Relaxed structures from a DFT study of an adlayer of CH3O on Si-terminated tetragonal WSi2(112)

They can include metastable forms and reference structures, such as a clean host or a free molecule. Learned potentials proposed many of the starting structures, and made any amorphous part.

A slab (C6H18O6Si60W24), relaxed in rev-vdW-DF2 with the first 48 atoms held:
114
Lattice="12.8777 0 0 -3.2607 9.6582 0 0 0 25" pbc="T T F"
Si 3.079 3.092 6
Si 9.518 3.092 6
Si -0.154 6.311 6
Si 6.285 6.311 6
Si 3.051 9.531 6
Si 9.49 9.531 6
Si 5.51 2.3 6.67
Si 11.949 2.3 6.67
Si 2.276 5.519 6.67
Si 8.715 5.519 6.67
Si -0.957 8.739 6.67
Si 5.482 8.739 6.67
W 1.479 1.485 7.322
W 7.918 1.485 7.322
W 4.685 4.705 7.322
W 11.124 4.705 7.322
W 1.451 7.924 7.322
W 7.89 7.924 7.322
Si 3.887 0.671 7.973
Si 10.326 0.671 7.973
Si 0.654 3.89 7.973
Si 7.093 3.89 7.973
Si 3.86 7.109 7.973
Si 10.299 7.109 7.973
Si 3.085 3.098 8.643
Si 9.524 3.098 8.643
Si -0.148 6.317 8.643
Si 6.29 6.317 8.643
Si 3.057 9.537 8.643
Si 9.496 9.537 8.643
W 5.493 2.283 9.294
W 11.932 2.283 9.294
W 2.26 5.503 9.294
W 8.699 5.503 9.294
W -0.973 8.722 9.294
W 5.465 8.722 9.294
Si 1.462 1.468 9.946
Si 7.901 1.468 9.946
Si 4.668 4.688 9.946
Si 11.107 4.688 9.946
Si 1.435 7.907 9.946
Si 7.874 7.907 9.946
Si 3.893 0.676 10.616
Si 10.332 0.676 10.616
Si 0.66 3.896 10.616
Si 7.099 3.896 10.616
Si 3.866 7.115 10.616
Si 10.304 7.115 10.616
W 3.083 3.097 11.257
W 9.522 3.097 11.257
W -0.151 6.316 11.257
W 6.288 6.316 11.257
W 3.055 9.536 11.257
W 9.494 9.536 11.257
Si 5.51 2.303 11.879
Si 11.949 2.303 11.879
Si 2.277 5.522 11.879
Si 8.716 5.522 11.879
Si -0.956 8.741 11.879
Si 5.483 8.741 11.879
Si 1.45 1.459 12.791
Si 7.889 1.459 12.79
Si 4.656 4.678 12.791
Si 11.095 4.678 12.79
Si 1.423 7.898 12.79
Si 7.862 7.897 12.79
W 3.909 0.694 13.147
W 10.348 0.694 13.147
W 0.675 3.913 13.147
W 7.115 3.913 13.147
W 3.881 7.133 13.147
W 10.32 7.133 13.147
Si 3.036 3.051 13.867
Si 9.475 3.05 13.867
Si -0.197 6.27 13.867
Si 6.242 6.27 13.867
Si 3.009 9.489 13.867
Si 9.448 9.489 13.867
Si 5.575 2.367 14.492
Si 12.014 2.366 14.493
Si 2.341 5.586 14.493
Si 8.781 5.585 14.493
Si -0.891 8.805 14.493
Si 5.547 8.805 14.493
O 5.561 2.354 16.153
O 12 2.354 16.154
O 2.328 5.574 16.153
O 8.768 5.573 16.153
O -0.904 8.791 16.154
O 5.533 8.792 16.153
H 3.665 1.674 16.739
H 10.104 1.672 16.737
H 0.432 4.893 16.738
H 6.873 4.884 16.735
H 3.634 8.127 16.747
H 10.079 8.11 16.742
H 4.955 0.444 16.77
H 11.396 0.444 16.773
H 1.723 3.664 16.773
H 8.17 3.662 16.776
H -1.508 6.88 16.768
H 4.912 6.884 16.76
C 4.734 1.509 16.956
C 11.173 1.509 16.956
C 1.5 4.729 16.957
C 7.942 4.726 16.957
C -1.73 7.945 16.956
C 4.703 7.949 16.956
H 4.937 1.748 18.009
H 11.374 1.751 18.009
H 1.702 4.971 18.009
H 8.14 4.971 18.009
H -1.524 8.182 18.009
H 4.916 8.179 18.009

A slab (C6H18O6Si60W24), relaxed in rev-vdW-DF2 with the first 48 atoms held:
114
Lattice="12.8777 0 0 -3.2607 9.6582 0 0 0 25" pbc="T T F"
Si 3.079 3.092 6
Si 9.518 3.092 6
Si -0.154 6.311 6
Si 6.285 6.311 6
Si 3.051 9.531 6
Si 9.49 9.531 6
Si 5.51 2.3 6.67
Si 11.949 2.3 6.67
Si 2.276 5.519 6.67
Si 8.715 5.519 6.67
Si -0.957 8.739 6.67
Si 5.482 8.739 6.67
W 1.479 1.485 7.322
W 7.918 1.485 7.322
W 4.685 4.705 7.322
W 11.124 4.705 7.322
W 1.451 7.924 7.322
W 7.89 7.924 7.322
Si 3.887 0.671 7.973
Si 10.326 0.671 7.973
Si 0.654 3.89 7.973
Si 7.093 3.89 7.973
Si 3.86 7.109 7.973
Si 10.299 7.109 7.973
Si 3.085 3.098 8.643
Si 9.524 3.098 8.643
Si -0.148 6.317 8.643
Si 6.29 6.317 8.643
Si 3.057 9.537 8.643
Si 9.496 9.537 8.643
W 5.493 2.283 9.294
W 11.932 2.283 9.294
W 2.26 5.503 9.294
W 8.699 5.503 9.294
W -0.973 8.722 9.294
W 5.465 8.722 9.294
Si 1.462 1.468 9.946
Si 7.901 1.468 9.946
Si 4.668 4.688 9.946
Si 11.107 4.688 9.946
Si 1.435 7.907 9.946
Si 7.874 7.907 9.946
Si 3.893 0.676 10.616
Si 10.332 0.676 10.616
Si 0.66 3.896 10.616
Si 7.099 3.896 10.616
Si 3.866 7.115 10.616
Si 10.304 7.115 10.616
W 3.083 3.097 11.255
W 9.522 3.097 11.258
W -0.151 6.316 11.258
W 6.288 6.317 11.255
W 3.055 9.536 11.258
W 9.494 9.536 11.255
Si 5.507 2.305 11.876
Si 11.95 2.302 11.88
Si 2.278 5.521 11.88
Si 8.713 5.525 11.876
Si -0.959 8.744 11.876
Si 5.484 8.741 11.879
Si 1.451 1.452 12.797
Si 7.891 1.458 12.789
Si 4.657 4.672 12.797
Si 11.097 4.678 12.789
Si 1.425 7.897 12.788
Si 7.862 7.891 12.797
W 3.911 0.694 13.146
W 10.348 0.694 13.148
W 0.676 3.913 13.148
W 7.117 3.913 13.147
W 3.882 7.132 13.148
W 10.322 7.132 13.146
Si 3.04 3.042 13.867
Si 9.483 3.047 13.869
Si -0.189 6.267 13.869
Si 6.245 6.261 13.867
Si 3.016 9.486 13.869
Si 9.451 9.48 13.866
Si 5.6 2.308 14.484
Si 12.034 2.35 14.493
Si 8.808 5.526 14.483
Si 2.36 5.571 14.493
Si -0.864 8.745 14.483
Si 5.566 8.79 14.493
O 5.502 2.242 16.145
O 8.709 5.462 16.144
O -0.965 8.684 16.145
O 12.033 2.329 16.155
O 2.357 5.554 16.155
O 5.563 8.771 16.155
H 3.551 0.647 16.632
H 6.784 3.845 16.622
H 9.975 7.078 16.627
H 11.373 0.426 16.737
H 1.652 3.664 16.73
H 4.876 6.875 16.732
H 10.13 1.707 16.778
H 0.444 4.977 16.79
H 3.654 8.175 16.783
C 2.647 0.129 16.991
H 1.813 0.85 17.036
C 11.197 1.492 16.959
C 5.888 3.327 16.999
C 1.506 4.733 16.96
C 9.075 6.558 16.995
C 4.717 7.943 16.959
H 5.06 4.053 17.081
H 8.242 7.28 17.057
H 11.439 1.695 18.011
H 6.1 2.907 17.993
H 1.762 4.922 18.012
H 9.274 6.148 17.995
H 4.967 8.138 18.011
H -0.428 9.386 17.997

A slab (C6H18O6Si60W24), relaxed in rev-vdW-DF2 with the first 48 atoms held:
114
Lattice="12.8777 0 0 -3.2607 9.6582 0 0 0 25" pbc="T T F"
Si 3.079 3.092 6
Si 9.518 3.092 6
Si -0.154 6.311 6
Si 6.285 6.311 6
Si 3.051 9.531 6
Si 9.49 9.531 6
Si 5.51 2.3 6.67
Si 11.949 2.3 6.67
Si 2.276 5.519 6.67
Si 8.715 5.519 6.67
Si -0.957 8.739 6.67
Si 5.482 8.739 6.67
W 1.479 1.485 7.322
W 7.918 1.485 7.322
W 4.685 4.705 7.322
W 11.124 4.705 7.322
W 1.451 7.924 7.322
W 7.89 7.924 7.322
Si 3.887 0.671 7.973
Si 10.326 0.671 7.973
Si 0.654 3.89 7.973
Si 7.093 3.89 7.973
Si 3.86 7.109 7.973
Si 10.299 7.109 7.973
Si 3.085 3.098 8.643
Si 9.524 3.098 8.643
Si -0.148 6.317 8.643
Si 6.29 6.317 8.643
Si 3.057 9.537 8.643
Si 9.496 9.537 8.643
W 5.493 2.283 9.294
W 11.932 2.283 9.294
W 2.26 5.503 9.294
W 8.699 5.503 9.294
W -0.973 8.722 9.294
W 5.465 8.722 9.294
Si 1.462 1.468 9.946
Si 7.901 1.468 9.946
Si 4.668 4.688 9.946
Si 11.107 4.688 9.946
Si 1.435 7.907 9.946
Si 7.874 7.907 9.946
Si 3.893 0.676 10.616
Si 10.332 0.676 10.616
Si 0.66 3.896 10.616
Si 7.099 3.896 10.616
Si 3.866 7.115 10.616
Si 10.304 7.115 10.616
W 3.082 3.097 11.255
W 9.521 3.097 11.255
W -0.15 6.316 11.258
W 6.289 6.317 11.258
W 3.055 9.536 11.255
W 9.494 9.536 11.258
Si 5.511 2.304 11.879
Si 11.946 2.306 11.876
Si 2.281 5.518 11.876
Si 8.716 5.521 11.88
Si -0.957 8.74 11.879
Si 5.479 8.745 11.876
Si 1.451 1.458 12.785
Si 7.887 1.453 12.802
Si 4.65 4.678 12.804
Si 11.097 4.672 12.799
Si 1.424 7.898 12.784
Si 7.864 7.898 12.786
W 3.909 0.694 13.145
W 10.35 0.694 13.146
W 0.678 3.912 13.146
W 7.114 3.914 13.148
W 3.881 7.135 13.147
W 10.322 7.132 13.15
Si 3.032 3.05 13.868
Si 9.478 3.043 13.866
Si -0.196 6.273 13.867
Si 6.248 6.269 13.867
Si 3.008 9.485 13.869
Si 9.452 9.487 13.868
Si 12.04 2.309 14.483
Si 5.574 2.364 14.492
Si 2.289 5.605 14.483
Si 8.798 5.572 14.494
Si -0.887 8.812 14.493
Si 5.566 8.753 14.483
O 11.938 2.245 16.144
O 2.231 5.499 16.144
O 5.466 8.692 16.145
O 5.565 2.353 16.155
O 8.796 5.551 16.156
O -0.899 8.801 16.152
H 10.017 0.63 16.624
H 0.346 3.846 16.625
H 3.824 6.792 16.627
H 8.066 3.663 16.707
H 4.931 0.444 16.752
H 3.664 1.701 16.758
H 6.886 4.998 16.812
H -1.55 6.902 16.754
H 10.076 8.175 16.77
C 9.113 0.121 16.996
C 4.732 1.51 16.957
C -0.556 3.333 16.997
C 7.946 4.73 16.96
C 3.32 5.884 16.994
C -1.735 7.969 16.961
H 8.291 0.854 17.066
H 11.497 4.063 17.068
H 4.056 5.064 17.056
H 4.956 1.729 18.011
H -0.354 2.917 17.994
H 8.222 4.894 18.011
H 2.907 6.075 17.995
H -1.501 8.187 18.012
H 6.052 9.364 17.994

A slab (C7H21O7Si60W24), relaxed in rev-vdW-DF2 with the first 48 atoms held:
119
Lattice="12.8777 0 0 -3.2607 9.6582 0 0 0 25" pbc="T T F"
Si 3.079 3.092 6
Si 9.518 3.092 6
Si -0.154 6.311 6
Si 6.285 6.311 6
Si 3.051 9.531 6
Si 9.49 9.531 6
Si 5.51 2.3 6.67
Si 11.949 2.3 6.67
Si 2.276 5.519 6.67
Si 8.715 5.519 6.67
Si -0.957 8.739 6.67
Si 5.482 8.739 6.67
W 1.479 1.485 7.322
W 7.918 1.485 7.322
W 4.685 4.705 7.322
W 11.124 4.705 7.322
W 1.451 7.924 7.322
W 7.89 7.924 7.322
Si 3.887 0.671 7.973
Si 10.326 0.671 7.973
Si 0.654 3.89 7.973
Si 7.093 3.89 7.973
Si 3.86 7.109 7.973
Si 10.299 7.109 7.973
Si 3.085 3.098 8.643
Si 9.524 3.098 8.643
Si -0.148 6.317 8.643
Si 6.29 6.317 8.643
Si 3.057 9.537 8.643
Si 9.496 9.537 8.643
W 5.493 2.283 9.294
W 11.932 2.283 9.294
W 2.26 5.503 9.294
W 8.699 5.503 9.294
W -0.973 8.722 9.294
W 5.465 8.722 9.294
Si 1.462 1.468 9.946
Si 7.901 1.468 9.946
Si 4.668 4.688 9.946
Si 11.107 4.688 9.946
Si 1.435 7.907 9.946
Si 7.874 7.907 9.946
Si 3.893 0.676 10.616
Si 10.332 0.676 10.616
Si 0.66 3.896 10.616
Si 7.099 3.896 10.616
Si 3.866 7.115 10.616
Si 10.304 7.115 10.616
W 3.076 3.091 11.251
W 9.518 3.095 11.259
W -0.151 6.312 11.263
W 6.28 6.319 11.262
W 3.057 9.529 11.266
W 9.489 9.537 11.254
Si 5.51 2.312 11.87
Si 11.932 2.297 11.876
Si 8.722 5.521 11.871
Si -0.946 8.739 11.876
Si 5.473 8.729 11.887
Si 2.266 5.519 11.985
Si 1.451 7.909 12.748
Si 1.447 1.468 12.764
Si 7.887 1.465 12.777
Si 4.657 4.684 12.774
Si 11.095 4.688 12.787
Si 7.861 7.908 12.768
W 3.9 0.709 13.146
W 10.341 0.692 13.141
W 7.128 3.906 13.142
W 10.309 7.139 13.14
W 0.659 3.891 13.153
W 3.905 7.141 13.197
Si 6.271 6.275 13.845
Si -0.229 6.408 13.837
Si 9.422 9.501 13.849
Si 3.058 3.075 13.852
Si 9.479 3.061 13.865
Si 2.978 9.518 13.858
Si 5.526 2.425 14.481
Si 11.992 2.375 14.491
Si 8.757 5.613 14.482
Si 5.449 8.939 14.494
Si -1.029 8.971 14.495
Si 1.589 5.269 14.978
O 3.054 6.199 15.101
H 4.495 4.974 16.018
O 8.813 5.577 16.148
O 11.987 2.295 16.154
O 5.5 2.449 16.151
C 3.948 5.909 16.223
O -1.012 8.946 16.158
O 5.425 8.917 16.17
H 4.65 6.744 16.312
H -0.843 5.023 16.41
H 10.95 0.528 16.613
H 7.797 3.791 16.582
O 1.251 5.195 16.593
H 4.4 0.73 16.661
H -2.296 7.354 16.653
H 3.387 8.842 16.675
H 3.529 2.277 16.838
C 11.036 1.579 16.937
C 4.513 1.788 16.949
H 10.035 2.041 16.856
H -2.95 8.996 16.934
H 7.459 0.754 16.963
C 7.942 4.81 16.978
C -2.038 8.376 16.975
C 4.333 9.318 16.995
H 6.953 5.293 17.05
H 3.347 5.808 17.134
C -0.05 5.091 17.174
H -0.095 4.186 17.794
H -0.222 5.985 17.792
H 11.368 1.617 17.985
H 4.834 1.858 17.999
H 8.392 4.758 17.98
H -1.667 8.356 18.01
H 4.554 9.006 18.026

A slab (C7H21O7Si60W24), relaxed in rev-vdW-DF2 with the first 48 atoms held:
119
Lattice="12.8777 0 0 -3.2607 9.6582 0 0 0 25" pbc="T T F"
Si 3.079 3.092 6
Si 9.518 3.092 6
Si -0.154 6.311 6
Si 6.285 6.311 6
Si 3.051 9.531 6
Si 9.49 9.531 6
Si 5.51 2.3 6.67
Si 11.949 2.3 6.67
Si 2.276 5.519 6.67
Si 8.715 5.519 6.67
Si -0.957 8.739 6.67
Si 5.482 8.739 6.67
W 1.479 1.485 7.322
W 7.918 1.485 7.322
W 4.685 4.705 7.322
W 11.124 4.705 7.322
W 1.451 7.924 7.322
W 7.89 7.924 7.322
Si 3.887 0.671 7.973
Si 10.326 0.671 7.973
Si 0.654 3.89 7.973
Si 7.093 3.89 7.973
Si 3.86 7.109 7.973
Si 10.299 7.109 7.973
Si 3.085 3.098 8.643
Si 9.524 3.098 8.643
Si -0.148 6.317 8.643
Si 6.29 6.317 8.643
Si 3.057 9.537 8.643
Si 9.496 9.537 8.643
W 5.493 2.283 9.294
W 11.932 2.283 9.294
W 2.26 5.503 9.294
W 8.699 5.503 9.294
W -0.973 8.722 9.294
W 5.465 8.722 9.294
Si 1.462 1.468 9.946
Si 7.901 1.468 9.946
Si 4.668 4.688 9.946
Si 11.107 4.688 9.946
Si 1.435 7.907 9.946
Si 7.874 7.907 9.946
Si 3.893 0.676 10.616
Si 10.332 0.676 10.616
Si 0.66 3.896 10.616
Si 7.099 3.896 10.616
Si 3.866 7.115 10.616
Si 10.304 7.115 10.616
W 3.079 3.096 11.262
W 9.518 3.094 11.259
W -0.157 6.313 11.252
W 6.281 6.319 11.263
W 3.061 9.525 11.255
W 9.493 9.532 11.264
Si 5.511 2.315 11.874
Si 11.936 2.294 11.877
Si 8.723 5.519 11.873
Si -0.95 8.74 11.874
Si 5.472 8.732 11.881
Si 2.273 5.508 11.987
Si 4.671 4.705 12.746
Si 1.464 1.465 12.773
Si 7.904 1.455 12.766
Si 11.094 4.676 12.807
Si 1.429 7.89 12.758
Si 7.868 7.896 12.773
W 3.912 0.691 13.14
W 10.345 0.684 13.14
W 0.652 3.896 13.142
W 7.129 3.909 13.142
W 10.317 7.135 13.147
W 3.897 7.158 13.201
Si 3.178 3.02 13.838
Si 3.02 9.495 13.826
Si 9.484 3.042 13.87
Si 6.266 6.248 13.857
Si -0.186 6.297 13.859
Si 9.458 9.496 13.869
Si 5.765 2.226 14.5
Si 12.046 2.29 14.481
Si 8.763 5.608 14.486
Si 5.651 8.733 14.484
Si -0.879 8.792 14.479
Si 2.027 4.819 14.966
O 2.952 6.277 15.097
H 1.871 7.822 16.011
O 11.909 2.223 16.148
O -0.868 8.806 16.147
O 5.76 2.236 16.167
O 8.747 5.63 16.15
C 2.71 7.147 16.248
O 5.568 8.673 16.152
H 1.669 2.357 16.407
H 3.63 7.712 16.43
H 10.325 0.425 16.614
H 4.329 0.762 16.627
O 1.893 4.448 16.575
H 10.458 3.608 16.738
H 7.687 3.898 16.696
H -0.747 4.247 16.669
H 10.13 8.092 16.747
H -1.429 6.891 16.788
C 11.519 3.362 16.917
H 6.786 5.432 16.85
C 9.373 0.032 17.004
C 5.28 1.178 16.999
C 7.779 4.963 16.965
C -1.675 7.952 16.963
H 6.028 0.368 17.052
H 8.659 0.869 17.101
C 2.033 3.127 17.107
H 2.462 6.524 17.115
H 3.091 2.938 17.339
H 5.13 1.586 18.01
H 1.439 3.067 18.03
H 11.658 3.114 17.98
H 8.104 5.058 18.011
H -1.473 8.208 18.013
H 6.277 9.241 17.994

A slab (C7H21O7Si60W24), relaxed in rev-vdW-DF2 with the first 48 atoms held:
119
Lattice="12.8777 0 0 -3.2607 9.6582 0 0 0 25" pbc="T T F"
Si 3.079 3.092 6
Si 9.518 3.092 6
Si -0.154 6.311 6
Si 6.285 6.311 6
Si 3.051 9.531 6
Si 9.49 9.531 6
Si 5.51 2.3 6.67
Si 11.949 2.3 6.67
Si 2.276 5.519 6.67
Si 8.715 5.519 6.67
Si -0.957 8.739 6.67
Si 5.482 8.739 6.67
W 1.479 1.485 7.322
W 7.918 1.485 7.322
W 4.685 4.705 7.322
W 11.124 4.705 7.322
W 1.451 7.924 7.322
W 7.89 7.924 7.322
Si 3.887 0.671 7.973
Si 10.326 0.671 7.973
Si 0.654 3.89 7.973
Si 7.093 3.89 7.973
Si 3.86 7.109 7.973
Si 10.299 7.109 7.973
Si 3.085 3.098 8.643
Si 9.524 3.098 8.643
Si -0.148 6.317 8.643
Si 6.29 6.317 8.643
Si 3.057 9.537 8.643
Si 9.496 9.537 8.643
W 5.493 2.283 9.294
W 11.932 2.283 9.294
W 2.26 5.503 9.294
W 8.699 5.503 9.294
W -0.973 8.722 9.294
W 5.465 8.722 9.294
Si 1.462 1.468 9.946
Si 7.901 1.468 9.946
Si 4.668 4.688 9.946
Si 11.107 4.688 9.946
Si 1.435 7.907 9.946
Si 7.874 7.907 9.946
Si 3.893 0.676 10.616
Si 10.332 0.676 10.616
Si 0.66 3.896 10.616
Si 7.099 3.896 10.616
Si 3.866 7.115 10.616
Si 10.304 7.115 10.616
W 3.078 3.09 11.251
W 9.518 3.096 11.255
W -0.153 6.313 11.262
W 6.28 6.319 11.261
W 3.058 9.529 11.274
W 9.49 9.536 11.255
Si 5.508 2.312 11.873
Si 11.935 2.294 11.874
Si 8.72 5.524 11.871
Si -0.947 8.739 11.878
Si 5.478 8.725 11.887
Si 2.265 5.519 11.984
Si 1.454 7.912 12.748
Si 1.448 1.469 12.767
Si 7.888 1.469 12.762
Si 4.654 4.681 12.776
Si 11.097 4.691 12.782
Si 7.856 7.908 12.778
W 10.34 0.698 13.138
W 0.659 3.889 13.145
W 7.129 3.907 13.139
W 10.306 7.138 13.143
W 3.902 0.708 13.15
W 3.904 7.138 13.198
Si 6.265 6.268 13.844
Si -0.231 6.416 13.837
Si 3.058 3.073 13.856
Si 9.476 3.065 13.852
Si 2.987 9.517 13.876
Si 9.414 9.512 13.85
Si 5.546 2.415 14.487
Si 11.944 2.429 14.492
Si 8.762 5.601 14.483
Si 5.439 8.945 14.48
Si -1.046 8.985 14.499
Si 1.575 5.258 14.975
O 3.028 6.195 15.089
H 4.608 5.188 16.025
O 5.517 2.442 16.151
O 11.946 2.402 16.157
O 8.79 5.544 16.155
O 5.456 8.838 16.157
O -1.027 8.97 16.163
C 3.895 5.998 16.251
H -0.874 5.057 16.399
H 4.414 6.945 16.43
H 7.541 8.95 16.396
H 10.009 1.663 16.502
H 8.022 3.644 16.621
O 1.223 5.152 16.584
H -2.477 7.519 16.637
H 4.645 0.626 16.737
H 3.559 2.042 16.784
C 7.951 4.697 16.942
H 6.893 4.997 16.857
H 6.794 7.396 16.858
C 6.651 8.49 16.859
C 4.596 1.705 16.959
C 10.839 2.175 17.021
C -2.09 8.49 16.989
H -2.917 9.222 17.004
H 3.277 5.73 17.114
C -0.084 5.197 17.156
H 10.472 3.14 17.409
H -0.222 6.175 17.642
H 11.172 1.552 17.865
H -0.168 4.393 17.899
H 6.554 8.843 17.897
H 4.864 1.879 18.011
H 8.272 4.788 17.99
H -1.696 8.38 18.011

A slab (C7H21O7Si60W24), relaxed in rev-vdW-DF2 with the first 48 atoms held:
119
Lattice="12.8777 0 0 -3.2607 9.6582 0 0 0 25" pbc="T T F"
Si 3.079 3.092 6
Si 9.518 3.092 6
Si -0.154 6.311 6
Si 6.285 6.311 6
Si 3.051 9.531 6
Si 9.49 9.531 6
Si 5.51 2.3 6.67
Si 11.949 2.3 6.67
Si 2.276 5.519 6.67
Si 8.715 5.519 6.67
Si -0.957 8.739 6.67
Si 5.482 8.739 6.67
W 1.479 1.485 7.322
W 7.918 1.485 7.322
W 4.685 4.705 7.322
W 11.124 4.705 7.322
W 1.451 7.924 7.322
W 7.89 7.924 7.322
Si 3.887 0.671 7.973
Si 10.326 0.671 7.973
Si 0.654 3.89 7.973
Si 7.093 3.89 7.973
Si 3.86 7.109 7.973
Si 10.299 7.109 7.973
Si 3.085 3.098 8.643
Si 9.524 3.098 8.643
Si -0.148 6.317 8.643
Si 6.29 6.317 8.643
Si 3.057 9.537 8.643
Si 9.496 9.537 8.643
W 5.493 2.283 9.294
W 11.932 2.283 9.294
W 2.26 5.503 9.294
W 8.699 5.503 9.294
W -0.973 8.722 9.294
W 5.465 8.722 9.294
Si 1.462 1.468 9.946
Si 7.901 1.468 9.946
Si 4.668 4.688 9.946
Si 11.107 4.688 9.946
Si 1.435 7.907 9.946
Si 7.874 7.907 9.946
Si 3.893 0.676 10.616
Si 10.332 0.676 10.616
Si 0.66 3.896 10.616
Si 7.099 3.896 10.616
Si 3.866 7.115 10.616
Si 10.304 7.115 10.616
W 3.079 3.095 11.262
W 9.518 3.094 11.259
W -0.157 6.313 11.252
W 6.281 6.319 11.263
W 3.061 9.525 11.255
W 9.493 9.532 11.264
Si 5.511 2.315 11.874
Si 11.936 2.294 11.877
Si 8.723 5.519 11.873
Si -0.949 8.74 11.874
Si 5.472 8.732 11.881
Si 2.274 5.508 11.987
Si 4.671 4.705 12.746
Si 1.464 1.465 12.773
Si 7.905 1.455 12.766
Si 11.095 4.676 12.807
Si 1.429 7.89 12.758
Si 7.868 7.895 12.774
W 3.912 0.691 13.14
W 10.346 0.684 13.14
W 0.652 3.896 13.143
W 7.129 3.909 13.142
W 10.318 7.134 13.147
W 3.898 7.158 13.202
Si 3.179 3.019 13.838
Si 3.02 9.495 13.826
Si 9.485 3.041 13.87
Si 6.267 6.248 13.857
Si -0.186 6.296 13.858
Si 9.459 9.495 13.87
Si 5.767 2.225 14.5
Si 12.048 2.289 14.481
Si 8.765 5.605 14.485
Si 5.652 8.733 14.484
Si -0.874 8.788 14.479
Si 2.029 4.817 14.966
O 2.952 6.276 15.097
H 1.871 7.821 16.01
O 11.911 2.218 16.148
O -0.86 8.8 16.147
O 5.762 2.236 16.167
O 8.748 5.625 16.15
C 2.709 7.146 16.248
O 5.57 8.67 16.152
H 1.67 2.354 16.407
H 3.629 7.711 16.431
H 10.343 0.404 16.616
H 4.338 0.755 16.631
O 1.898 4.445 16.575
H 10.468 3.61 16.741
H 7.718 3.878 16.702
H -0.732 4.238 16.679
H 10.156 8.03 16.736
H 6.786 5.395 16.839
H -1.362 6.875 16.804
C 11.527 3.355 16.922
C 9.389 0.017 17.009
H 6.041 0.368 17.049
C 5.289 1.175 17
C 7.788 4.947 16.963
C -1.647 7.93 16.965
H 8.684 0.86 17.114
C 2.04 3.124 17.105
H 2.461 6.524 17.115
H 3.101 2.933 17.328
H 5.142 1.581 18.012
H 1.454 3.064 18.032
H 11.66 3.102 17.983
H 8.104 5.055 18.011
H -1.465 8.204 18.013
H 6.294 9.217 17.994

A slab (C8H24O8Si60W24), relaxed in rev-vdW-DF2 with the first 48 atoms held:
124
Lattice="12.8777 0 0 -3.2607 9.6582 0 0 0 25" pbc="T T F"
Si 3.079 3.092 6
Si 9.518 3.092 6
Si -0.154 6.311 6
Si 6.285 6.311 6
Si 3.051 9.531 6
Si 9.49 9.531 6
Si 5.51 2.3 6.67
Si 11.949 2.3 6.67
Si 2.276 5.519 6.67
Si 8.715 5.519 6.67
Si -0.957 8.739 6.67
Si 5.482 8.739 6.67
W 1.479 1.485 7.322
W 7.918 1.485 7.322
W 4.685 4.705 7.322
W 11.124 4.705 7.322
W 1.451 7.924 7.322
W 7.89 7.924 7.322
Si 3.887 0.671 7.973
Si 10.326 0.671 7.973
Si 0.654 3.89 7.973
Si 7.093 3.89 7.973
Si 3.86 7.109 7.973
Si 10.299 7.109 7.973
Si 3.085 3.098 8.643
Si 9.524 3.098 8.643
Si -0.148 6.317 8.643
Si 6.29 6.317 8.643
Si 3.057 9.537 8.643
Si 9.496 9.537 8.643
W 5.493 2.283 9.294
W 11.932 2.283 9.294
W 2.26 5.503 9.294
W 8.699 5.503 9.294
W -0.973 8.722 9.294
W 5.465 8.722 9.294
Si 1.462 1.468 9.946
Si 7.901 1.468 9.946
Si 4.668 4.688 9.946
Si 11.107 4.688 9.946
Si 1.435 7.907 9.946
Si 7.874 7.907 9.946
Si 3.893 0.676 10.616
Si 10.332 0.676 10.616
Si 0.66 3.896 10.616
Si 7.099 3.896 10.616
Si 3.866 7.115 10.616
Si 10.304 7.115 10.616
W 3.075 3.087 11.251
W 9.514 3.095 11.263
W -0.139 6.329 11.309
W 6.277 6.315 11.258
W 3.059 9.522 11.265
W 9.485 9.534 11.252
Si 5.506 2.312 11.874
Si 11.93 2.294 11.877
Si 8.714 5.521 11.88
Si -0.952 8.723 11.894
Si 5.472 8.724 11.883
Si 2.272 5.508 12.019
Si 1.482 7.936 12.645
Si 1.442 1.477 12.737
Si 11.055 4.644 12.704
Si 7.886 1.462 12.766
Si 4.666 4.676 12.764
Si 7.858 7.897 12.758
W 3.901 0.69 13.148
W 10.328 0.688 13.141
W 7.126 3.902 13.142
W 0.654 3.902 13.159
W 3.921 7.133 13.211
W 10.316 7.142 13.162
Si 3.112 3.035 13.841
Si 6.281 6.263 13.833
Si 2.986 9.484 13.848
Si 9.377 9.529 13.834
Si 9.47 3.056 13.883
Si -0.391 6.167 13.939
Si 5.662 2.292 14.49
Si 11.973 2.376 14.498
Si 8.729 5.666 14.513
Si 5.483 8.893 14.49
Si -1.174 9.127 14.475
Si 1.77 4.992 15.092
O 3.167 6.068 15.139
O 0.646 6.354 15.447
H 4.823 5.041 15.922
H 1.223 8.255 16.099
O -1.274 9.313 16.137
O 11.886 2.227 16.166
O 5.696 2.299 16.162
O 8.749 5.655 16.182
C 4.129 5.848 16.209
O 5.364 8.843 16.16
H 1.871 2.315 16.313
H 4.666 6.788 16.375
H 10.242 0.484 16.523
C 0.864 7.311 16.525
H 7.536 3.982 16.586
O 1.727 4.386 16.638
H 10.102 7.918 16.625
H 4.278 0.856 16.727
H -0.876 4.232 16.781
H 6.004 0.378 16.914
H 10.373 3.484 16.867
C -2.384 8.899 16.943
H -3.19 9.65 16.888
C 5.287 1.214 16.996
C 11.454 3.301 17.002
C 7.837 4.949 17.023
H -0.084 7.459 17.05
C 6.333 9.418 17.043
C 2.123 3.086 17.061
H 3.595 5.555 17.123
H 6.929 5.554 17.191
H 1.609 6.872 17.196
H 3.208 3.057 17.254
H 6.963 8.618 17.468
H 9.058 0.269 17.859
H 5.28 1.575 18.036
H 1.582 2.852 17.99
H 11.644 3.013 18.047
H 8.331 4.777 17.991
H -2.034 8.831 17.986
